Relaxed surfaces of GaInO3 (P63/mmc)

Miller indices refer to the conventional cell with roughly a = 3.3 Å, c = 12.0 Å. A slab's termination, or an adsorbate's site, needn't be the most stable one. Unless it was free, the lattice is the bulk crystal's, which may come from another functional.

A (10-10) slab (8 Ga, 8 In and 24 O atoms), relaxed in r2SCAN+rVV10:
40
Lattice="3.313 0 0 0 12.0132 0 0 0 24.8601" pbc="T T F"
O 0 7.203 7.084
O 0 10.817 7.084
Ga 0 9.01 7.459
O 1.656 3.003 8.106
In 1.656 6.21 8.111
In 1.656 11.81 8.111
O 1.656 9.01 8.354
O 0 0.897 8.925
Ga 0 3.003 8.861
O 0 5.11 8.925
O 1.656 7.082 10.118
O 1.656 10.937 10.118
Ga 1.656 9.01 10.27
O 0 3.003 10.827
In 0 0.033 10.98
In 0 5.974 10.98
O 0 9.01 11.165
Ga 1.656 3.003 11.773
O 1.656 1.05 11.909
O 1.656 4.957 11.909
O 0 7.057 12.951
O 0 10.963 12.951
Ga 0 9.01 13.087
O 1.656 3.003 13.696
In 1.656 6.039 13.881
In 1.656 11.981 13.881
O 1.656 9.01 14.033
Ga 0 3.003 14.59
O 0 1.076 14.742
O 0 4.931 14.742
O 1.656 6.903 15.935
O 1.656 11.117 15.935
Ga 1.656 9.01 15.999
O 0 3.003 16.506
In 0 0.203 16.749
In 0 5.803 16.749
O 0 9.01 16.754
Ga 1.656 3.003 17.401
O 1.656 1.196 17.776
O 1.656 4.81 17.776

A (1 0 -1 10) slab (20 Ga, 20 In and 60 O atoms), relaxed in r2SCAN+rVV10:
100
Lattice="3.313 0 0 0 31.1048 0 0 0 25.5131" pbc="T T F"
O 0 25.956 6.97
O 1.656 1.096 7.106
O 1.656 15.944 7.5
Ga 1.656 25.819 7.634
In 0 2.216 7.771
O 1.656 19.895 7.948
O 0 8.441 8.14
In 1.656 17.919 8.116
O 1.656 23.908 8.154
O 0 29.416 8.184
O 1.656 3.528 8.305
Ga 1.656 9.314 8.412
In 1.656 30.637 8.573
O 0 13.065 8.669
In 0 15.211 8.664
Ga 0 23.412 8.842
O 1.656 6.137 9.212
O 0 17.353 9.273
O 1.656 26.744 9.303
Ga 0 6.957 9.43
O 0 21.642 9.359
O 0 0.872 9.463
Ga 1.656 20.726 9.653
O 1.656 10.341 9.843
In 0 28.121 9.828
Ga 1.656 4.251 9.99
In 1.656 12.777 9.965
O 1.656 14.899 10.192
O 0 24.259 10.505
O 1.656 29.39 10.534
O 0 3.502 10.605
O 1.656 19.017 10.574
O 0 7.829 11.033
Ga 0 18.176 11.014
Ga 0 1.586 11.153
In 1.656 25.568 11.168
O 0 12.178 11.314
In 0 10.123 11.405
O 1.656 21.526 11.545
O 0 26.854 11.62
O 1.656 0.83 11.767
O 1.656 5.257 11.802
O 0 16.452 11.834
Ga 1.656 15.526 12.01
In 0 22.788 12.168
Ga 1.656 30.061 12.303
In 1.656 7.356 12.513
O 1.656 9.465 12.538
O 1.656 13.743 12.707
O 1.656 24.074 12.746
O 0 18.957 12.767
O 0 29.288 12.806
O 0 2.46 12.975
In 0 4.57 13.001
Ga 0 12.969 13.211
In 1.656 20.243 13.346
Ga 0 27.504 13.503
O 0 6.669 13.711
O 0 11.096 13.746
O 1.656 26.578 13.679
O 1.656 16.176 13.893
O 0 21.505 13.968
In 1.656 1.803 14.108
O 1.656 30.852 14.199
In 0 17.462 14.346
Ga 1.656 10.34 14.36
O 1.656 4.097 14.48
Ga 1.656 24.855 14.499
O 1.656 8.424 14.909
O 0 24.013 14.939
O 0 13.64 14.979
O 1.656 18.772 15.008
O 0 28.132 15.321
Ga 0 7.675 15.523
In 0 30.254 15.548
O 0 1.585 15.67
In 1.656 14.909 15.685
Ga 0 22.304 15.86
Ga 1.656 4.969 16.083
O 1.656 11.054 16.05
O 0 16.287 16.21
O 1.656 21.389 16.154
O 1.656 25.678 16.24
O 0 5.789 16.301
Ga 1.656 19.619 16.672
In 1.656 27.82 16.849
O 1.656 29.966 16.844
In 0 12.394 16.94
Ga 0 2.612 17.101
O 0 8.397 17.208
O 1.656 13.614 17.329
O 1.656 3.485 17.373
O 0 19.122 17.359
In 0 25.112 17.397
O 0 23.136 17.566
In 1.656 9.71 17.742
Ga 0 17.211 17.879
O 0 27.087 18.013
O 0 10.83 18.407
O 1.656 17.075 18.543

A (1 0 -1 10) slab (30 Ga, 30 In and 90 O atoms), relaxed in r2SCAN+rVV10:
150
Lattice="3.313 0 0 0 31.1048 0 0 0 31.0536" pbc="T T F"
O 0 25.974 7.074
O 1.656 1.088 7.184
O 1.656 15.957 7.476
Ga 1.656 25.853 7.733
In 0 2.226 7.855
O 0 8.459 7.988
O 1.656 19.899 7.953
In 1.656 17.934 8.075
O 1.656 23.925 8.226
O 1.656 3.545 8.312
Ga 1.656 9.329 8.266
O 0 29.405 8.287
O 0 13.071 8.6
In 0 15.219 8.636
In 1.656 30.651 8.694
Ga 0 23.426 8.895
O 1.656 6.132 9.124
Ga 0 6.938 9.244
O 0 17.364 9.249
O 0 21.649 9.392
O 1.656 26.732 9.426
O 0 0.853 9.519
Ga 1.656 20.727 9.637
O 1.656 10.363 9.712
In 1.656 12.741 9.869
In 0 28.13 9.947
Ga 1.656 4.219 10.041
O 1.656 14.863 10.154
O 0 3.441 10.556
O 1.656 19.036 10.614
O 0 24.256 10.575
O 1.656 29.354 10.632
O 0 7.862 10.833
Ga 0 18.161 10.988
Ga 0 1.599 11.248
In 0 10.07 11.261
O 0 12.145 11.26
In 1.656 25.551 11.257
O 1.656 21.558 11.577
O 1.656 0.805 11.739
O 1.656 5.212 11.769
O 0 16.425 11.779
O 0 26.808 11.761
Ga 1.656 15.516 11.957
In 0 22.824 12.218
In 1.656 7.313 12.275
O 1.656 9.46 12.429
Ga 1.656 30.116 12.387
O 1.656 13.745 12.704
O 0 18.921 12.765
O 1.656 24.095 12.879
O 0 29.282 12.855
O 0 2.474 13.019
Ga 0 12.9 13.099
In 0 4.598 13.154
In 1.656 20.205 13.274
O 0 6.794 13.498
Ga 0 27.53 13.57
O 0 11.073 13.758
O 1.656 16.227 13.843
O 1.656 26.606 13.919
O 0 21.463 13.953
O 1.656 30.914 14.204
In 1.656 1.969 14.336
Ga 1.656 10.242 14.28
In 0 17.505 14.386
O 1.656 4.205 14.519
Ga 1.656 24.879 14.696
O 1.656 8.429 14.89
O 0 13.598 14.901
O 1.656 18.819 15.031
O 0 23.994 15.038
Ga 0 7.56 15.336
O 0 28.238 15.366
In 1.656 14.899 15.527
In 0 30.451 15.527
O 0 1.56 15.688
Ga 0 22.238 15.718
O 0 5.804 16.016
O 1.656 10.979 16.022
O 0 16.2 16.152
O 1.656 21.369 16.164
Ga 1.656 4.919 16.358
O 1.656 25.594 16.534
In 0 12.294 16.668
In 1.656 27.829 16.718
Ga 1.656 19.556 16.773
O 1.656 29.989 16.849
O 1.656 3.192 17.134
O 0 8.336 17.101
O 1.656 13.571 17.21
O 0 18.725 17.296
Ga 0 2.268 17.483
O 0 23.004 17.556
In 1.656 9.593 17.78
In 0 25.2 17.899
Ga 0 16.898 17.954
O 0 27.324 18.034
O 0 0.516 18.198
O 1.656 5.703 18.174
O 0 10.877 18.289
O 1.656 16.054 18.35
O 1.656 20.338 18.625
Ga 1.656 30.787 18.666
In 0 6.974 18.836
In 1.656 22.486 18.779
Ga 1.656 14.282 19.097
O 0 2.99 19.292
O 0 13.374 19.274
O 1.656 24.586 19.284
O 1.656 28.993 19.314
O 1.656 8.24 19.477
In 1.656 4.247 19.797
O 0 17.653 19.794
In 0 19.729 19.793
Ga 0 28.199 19.806
Ga 0 11.637 20.066
O 0 21.936 20.221
O 1.656 0.444 20.422
O 1.656 10.762 20.44
O 0 5.542 20.478
O 0 26.358 20.498
O 1.656 14.935 20.9
Ga 1.656 25.579 21.012
In 0 1.668 21.107
In 1.656 17.057 21.184
O 1.656 19.435 21.342
Ga 1.656 9.071 21.417
O 0 28.945 21.534
O 1.656 3.066 21.628
O 0 8.149 21.662
O 0 12.434 21.805
Ga 0 22.86 21.81
O 1.656 23.666 21.929
Ga 0 6.372 22.159
In 0 14.579 22.418
In 1.656 30.252 22.36
O 0 16.727 22.453
O 1.656 26.253 22.742
O 0 0.393 22.767
O 1.656 5.873 22.828
Ga 1.656 20.469 22.787
In 1.656 11.864 22.979
O 1.656 9.899 23.1
O 0 21.339 23.065
In 0 27.572 23.198
Ga 1.656 3.945 23.321
O 1.656 13.841 23.578
O 1.656 28.711 23.87
O 0 3.824 23.98

A (10-12) slab (8 Ga, 8 In and 24 O atoms), relaxed in r2SCAN+rVV10:
40
Lattice="3.313 0 0 0 13.3133 0 0 0 24.7388" pbc="T T F"
O 0 9.043 7.156
O 0 13.264 7.387
O 1.656 4.553 8.037
Ga 1.656 0.143 8.062
In 1.656 9.483 8.182
In 0 3.325 8.652
O 1.656 1.914 8.826
Ga 1.656 5.996 9.175
O 1.656 12.378 9.648
O 1.656 7.737 9.675
O 0 10.109 9.71
O 0 5.501 9.96
Ga 0 11.886 10.429
O 0 3.068 10.808
In 0 8.424 11.015
In 1.656 1.698 11.101
O 0 0.35 11.421
Ga 0 4.794 11.738
O 0 11.081 12.197
O 1.656 8.87 12.342
O 0 6.627 12.397
O 1.656 4.416 12.542
Ga 1.656 10.703 13.001
O 1.656 1.834 13.317
In 0 0.485 13.638
In 1.656 7.073 13.724
O 1.656 12.429 13.931
Ga 1.656 3.61 14.31
O 1.656 9.996 14.779
O 1.656 5.388 15.029
O 0 3.119 15.091
O 0 7.76 15.064
Ga 0 9.501 15.564
O 0 0.27 15.913
In 1.656 12.172 16.087
In 0 6.014 16.557
Ga 0 2.04 16.677
O 0 10.944 16.701
O 1.656 2.233 17.351
O 1.656 6.454 17.583

A (10-15) slab (24 Ga, 24 In and 72 O atoms), relaxed in r2SCAN+rVV10:
120
Lattice="6.626 0 0 1.6565 18.7114 0 0 0 25.3924" pbc="T T F"
O 4.966 14.091 7.055
O 1.635 3.061 7.594
O 4.994 3.089 7.59
O 1.653 16.72 7.684
In 6.621 0.142 7.753
O 4.975 6.929 7.885
O 1.651 6.989 7.919
Ga 3.547 13.282 8.01
Ga 6.392 13.296 8.013
In 3.316 8.297 8.18
In 6.622 8.303 8.192
O 1.659 9.701 8.242
O 1.655 12.59 8.201
Ga 3.315 3.251 8.289
Ga 6.628 3.353 8.329
O 4.966 9.588 8.312
O 3.483 18.628 8.622
O 6.445 18.64 8.608
O 4.975 12.218 8.666
In 3.259 16.6 9.097
In 6.685 16.631 9.137
O 6.621 1.682 9.421
O 3.319 14.471 9.434
O 6.623 14.49 9.435
O 3.299 4.644 9.585
Ga 1.656 10.931 9.638
O 3.326 1.956 9.698
O 6.634 4.617 9.681
In 1.663 6.095 9.832
In 4.961 6.062 9.79
Ga 4.97 10.778 9.799
Ga 1.708 1.151 10.125
Ga 4.93 1.157 10.153
O 3.333 7.431 10.218
O 6.604 7.411 10.228
O 3.281 10.19 10.431
O 6.658 10.174 10.422
O 4.957 16.481 10.353
O 1.677 16.477 10.523
In 1.658 14.326 10.865
In 4.969 14.342 10.925
O 1.652 12.195 11.166
O 4.974 12.181 11.296
O 6.621 18.38 11.343
O 3.327 18.433 11.412
O 1.577 2.438 11.568
O 5.039 2.426 11.643
In 3.311 3.774 11.633
Ga 3.299 8.718 11.622
Ga 6.638 8.713 11.625
In 6.624 3.903 11.803
O 1.692 5.246 11.88
O 4.929 5.251 11.876
Ga 1.653 17.731 12.041
Ga 4.98 17.729 12.019
O 1.657 8.012 12.251
O 3.289 14.238 12.265
O 6.652 14.242 12.262
O 4.967 8.065 12.351
In 3.31 12.108 12.691
In 6.629 12.116 12.702
O 4.972 16.159 13.041
O 3.287 9.982 13.131
O 6.65 9.987 13.128
O 1.656 16.212 13.141
Ga 1.66 6.494 13.352
Ga 4.959 6.495 13.373
O 3.353 0.262 13.516
O 6.591 0.267 13.512
In 1.658 1.61 13.589
O 3.243 3.088 13.749
In 4.972 1.739 13.759
O 6.705 3.075 13.824
Ga 3.301 15.511 13.768
Ga 6.64 15.506 13.771
O 3.318 5.845 14.049
O 6.612 5.791 13.981
O 4.965 12.043 14.096
O 1.661 12.029 14.226
In 1.655 9.898 14.527
In 4.97 9.883 14.468
O 1.636 7.748 14.869
O 4.982 7.744 15.039
O 6.658 14.035 14.962
O 3.281 14.051 14.971
Ga 3.353 4.356 15.239
O 3.334 16.813 15.164
O 6.606 16.794 15.174
Ga 6.575 4.362 15.268
Ga 4.968 13.447 15.593
In 1.65 18.129 15.56
In 4.978 18.162 15.602
O 1.648 0.896 15.712
O 4.957 3.557 15.695
O 4.983 0.869 15.807
Ga 1.657 13.293 15.754
O 1.661 3.831 15.971
O 3.316 9.735 15.957
O 6.62 9.754 15.958
In 3.254 7.593 16.255
In 6.68 7.624 16.296
O 4.964 12.006 16.727
O 3.494 5.585 16.784
O 6.456 5.596 16.771
Ga 1.654 2.161 17.063
Ga 4.968 2.262 17.103
O 4.973 14.636 17.081
O 1.658 11.634 17.192
O 1.654 14.524 17.15
In 3.317 15.921 17.201
In 6.623 15.927 17.212
Ga 3.547 10.928 17.379
Ga 6.392 10.942 17.383
O 1.662 17.236 17.473
O 4.964 17.295 17.508
In 1.661 5.371 17.639
O 1.66 7.504 17.709
O 3.288 2.424 17.803
O 6.648 2.452 17.798
O 4.973 10.133 18.338

A (21-32) slab (20 Ga, 20 In and 60 O atoms), relaxed in r2SCAN+rVV10:
100
Lattice="8.7653 0 0 -2.5044 12.2074 0 0 0 25.0295" pbc="T T F"
O 0.595 11.262 7.013
O 8.064 2.294 7.178
O 6.144 6.609 7.416
Ga 0.775 2.916 7.835
O 1.032 4.684 7.797
In 2.293 11.944 7.798
In -0.737 5.794 7.963
Ga 6.41 8.323 8.142
O 6.728 0.132 8.231
O 4.906 2.032 8.157
O 6.327 10.127 8.168
Ga 6.749 2.064 8.442
O -0.546 7.955 8.371
O 3.126 6.441 8.584
In -0.625 11.169 8.648
O 6.769 4.22 8.839
In 4.989 5.454 8.848
O 1.79 2.023 9.058
O 3.029 9.98 9.125
Ga 3.194 8.158 9.222
O 5.074 8.038 9.498
O 3.585 0.077 9.558
Ga 3.704 2.035 9.563
In 4.979 10.995 9.65
In 1.911 5.146 9.825
O 3.723 3.969 9.865
O -0.009 6.039 9.977
Ga 0.014 7.969 10.171
O -1.923 12.01 10.208
O 7.461 1.941 10.277
O -0.027 9.873 10.33
Ga 0.582 1.703 10.594
O 1.884 7.896 10.557
In 7.499 4.575 10.902
O 5.661 5.863 10.877
In 1.868 10.8 10.883
O 0.709 3.63 10.986
Ga 5.678 7.784 11.279
O 3.723 11.808 11.32
O 4.353 1.796 11.385
O 5.599 9.747 11.428
O -1.24 7.844 11.619
Ga 6.222 1.524 11.679
O 2.593 5.671 11.835
In 4.385 4.488 12.001
In -1.268 10.642 11.961
O 6.257 3.45 12.188
Ga 2.541 7.584 12.313
O 1.221 1.328 12.35
O 2.516 9.526 12.542
O 0.614 11.614 12.488
Ga 3.094 1.348 12.717
O 4.414 7.604 12.679
O -0.622 5.482 12.841
In 1.25 4.444 13.029
In 4.398 10.497 13.069
O 3.041 3.261 13.195
O 6.874 1.088 13.411
Ga -0.587 7.408 13.35
O 1.282 7.136 13.645
O 6.297 11.393 13.601
O -0.592 9.332 13.71
Ga -0.043 1.148 13.75
O 4.926 5.303 14.044
In 6.901 4.357 14.128
In 1.263 10.339 14.146
O -0.026 3.069 14.152
Ga 5.053 7.229 14.436
O 3.75 1.036 14.473
O 3.157 11.266 14.699
O 6.94 6.991 14.753
O 5.053 9.129 14.822
Ga 5.621 0.963 14.858
O 5.644 2.893 15.052
In 3.724 3.786 15.204
O 1.912 4.963 15.165
In -1.849 10.145 15.379
O 0.561 0.894 15.531
Ga 1.931 6.897 15.467
O 2.05 8.855 15.472
Ga 2.441 0.774 15.807
O 0.102 11.159 15.904
O 3.845 6.909 15.972
In 0.646 3.478 16.181
O 7.631 4.712 16.191
O 2.508 2.491 16.445
In 3.755 9.97 16.381
Ga -1.114 6.868 16.588
O 6.181 0.977 16.658
O -1.093 8.8 16.798
Ga 7.991 0.609 16.887
O 0.729 6.9 16.873
O 5.569 11.012 16.862
In 6.372 3.138 17.066
O 4.603 4.248 17.233
Ga 4.859 6.016 17.195
In 0.837 9.195 17.231
O 8.256 2.323 17.613
O 6.336 6.638 17.851
O 2.535 9.878 18.016

A (11-24) slab (16 Ga, 16 In and 48 O atoms), relaxed in r2SCAN+rVV10:
80
Lattice="5.7383 0 0 0 13.7193 0 0 0 26.3792" pbc="T T F"
O 2.31 1.285 7.061
O 3.428 8.145 7.061
Ga 1.936 2.657 8.177
Ga 3.803 9.517 8.177
In 2.778 6.63 8.253
In 2.96 13.489 8.253
O 0.138 2.96 8.455
O 5.601 9.82 8.455
O 4.958 0.061 8.688
O 2.281 4.464 8.709
O 0.78 6.921 8.688
O 3.458 11.323 8.709
In 0.104 5.069 9.465
In 5.634 11.928 9.465
O 2.951 1.743 9.635
Ga 4.9 1.83 9.574
O 2.787 8.603 9.635
Ga 0.838 8.689 9.574
O 3.954 6.184 9.985
O 1.784 13.044 9.985
O 4.755 3.551 10.6
O 0.983 10.411 10.6
In 2.937 4.528 10.98
In 2.801 11.388 10.98
Ga 1.892 1.043 11.054
O 0.018 1.078 11.101
Ga 3.847 7.903 11.054
O 5.72 7.938 11.101
O 1.021 5.37 11.44
O 4.717 12.229 11.44
O 1.934 2.791 11.927
O 3.804 9.651 11.927
Ga 4.745 0.227 12.442
Ga 0.993 7.086 12.442
O 2.824 0.222 12.475
In 0.01 3.645 12.488
O 2.914 7.081 12.475
In 5.728 10.505 12.488
O 3.862 4.605 12.97
O 1.876 11.464 12.97
O 4.745 1.914 13.41
O 0.993 8.774 13.41
In 2.859 2.874 13.892
O 0.045 6.297 13.905
Ga 3.862 6.292 13.937
In 2.879 9.734 13.892
Ga 1.876 13.152 13.937
O 5.693 13.157 13.905
O 0.935 3.728 14.452
O 4.803 10.587 14.452
O 1.848 1.149 14.939
O 3.89 8.009 14.939
O 2.851 5.441 15.278
Ga 0.978 5.476 15.325
O 2.888 12.3 15.278
Ga 4.761 12.335 15.325
In 5.67 1.991 15.399
In 0.068 8.85 15.399
O 3.852 2.968 15.779
O 1.886 9.828 15.779
O 4.653 0.335 16.395
O 1.085 7.194 16.395
O 5.656 4.776 16.745
O 0.082 11.636 16.745
Ga 3.708 4.69 16.805
Ga 2.031 11.549 16.805
In 2.765 1.45 16.914
In 2.973 8.31 16.914
O 0.589 2.056 17.67
O 3.649 6.458 17.691
O 5.15 8.915 17.67
O 2.089 13.317 17.691
O 2.731 3.559 17.924
O 3.007 10.419 17.924
In 5.647 6.749 18.127
In 0.091 13.609 18.127
Ga 0.934 3.862 18.202
Ga 4.805 10.721 18.202
O 0.559 5.234 19.318
O 5.179 12.093 19.318

A (21-30) slab (20 Ga, 20 In and 60 O atoms), relaxed in r2SCAN+rVV10:
100
Lattice="8.7653 0 0 0 12.0132 0 0 0 24.8228" pbc="T T F"
O 0.765 7.128 7.119
O 0.765 10.892 7.119
Ga 0.976 9.01 7.444
O 2.244 3.003 7.516
In 2.461 0.025 7.642
In 2.461 5.982 7.642
O 2.773 9.01 7.595
O 4.227 1.111 7.78
O 4.227 4.896 7.78
Ga 3.98 3.003 8.018
O 6.328 7.203 8.185
O 6.328 10.816 8.185
O 8.026 3.003 8.498
Ga 6.417 9.01 8.521
In 8.156 6.246 8.626
In 8.156 11.774 8.626
O 8.337 9.01 8.737
Ga 1.03 3.003 8.885
O 1.116 0.963 8.978
O 1.116 5.043 8.978
O 3.172 7.025 9.37
Ga 3.235 9.01 9.378
O 3.172 10.995 9.37
In 5.04 0.011 9.568
O 4.97 3.003 9.64
In 5.04 5.996 9.568
O 5.061 9.01 9.822
Ga 6.872 3.003 9.886
O 6.889 0.965 9.957
O 6.889 5.042 9.957
O 0.041 7.089 10.518
O 0.041 10.93 10.518
Ga 0.116 9.01 10.582
O 1.818 3.003 10.703
In 1.896 0.031 10.814
In 1.896 5.976 10.814
O 1.994 9.01 10.843
O 3.769 1.058 11.1
Ga 3.714 3.003 11.094
O 3.769 4.949 11.1
O 5.631 7.057 11.508
O 5.631 10.963 11.508
Ga 5.658 9.01 11.626
O 7.452 3.003 11.732
In 7.486 0.001 11.878
In 7.486 6.006 11.878
O 7.538 9.01 11.936
Ga 0.559 3.003 12.147
O 0.596 1.051 12.215
O 0.596 4.955 12.215
O 2.535 7.058 12.608
O 2.535 10.962 12.608
Ga 2.572 9.01 12.675
In 4.41 -0.001 12.944
O 4.358 3.003 12.887
In 4.41 6.008 12.944
O 4.444 9.01 13.091
Ga 6.237 3.003 13.197
O 6.265 1.05 13.315
O 6.265 4.957 13.315
O 8.127 7.064 13.722
Ga 8.182 9.01 13.729
O 8.127 10.955 13.722
O 1.137 3.003 13.979
In 1.235 6.037 14.009
In 1.235 11.982 14.009
O 1.312 9.01 14.12
Ga 3.015 3.003 14.241
O 3.089 1.083 14.305
O 3.089 4.924 14.305
O 5.007 6.971 14.866
Ga 5.024 9.01 14.936
O 5.007 11.048 14.866
O 6.835 3.003 15.001
O 6.926 9.01 15.183
In 6.856 6.018 15.255
In 6.856 12.002 15.255
Ga 8.66 3.003 15.445
O 8.724 1.018 15.453
O 8.724 4.988 15.453
O 2.014 6.97 15.845
O 2.014 11.05 15.845
Ga 2.101 9.01 15.937
O 3.558 3.003 16.086
In 3.74 0.239 16.197
In 3.74 5.767 16.197
Ga 5.479 3.003 16.302
O 3.87 9.01 16.325
O 5.567 1.197 16.637
O 5.567 4.81 16.637
Ga 7.916 9.01 16.805
O 7.669 7.118 17.043
O 7.669 10.902 17.043
O 0.357 3.003 17.228
In 0.669 6.031 17.181
In 0.669 11.989 17.181
O 0.887 9.01 17.307
Ga 2.155 3.003 17.379
O 2.365 1.121 17.704
O 2.365 4.885 17.704
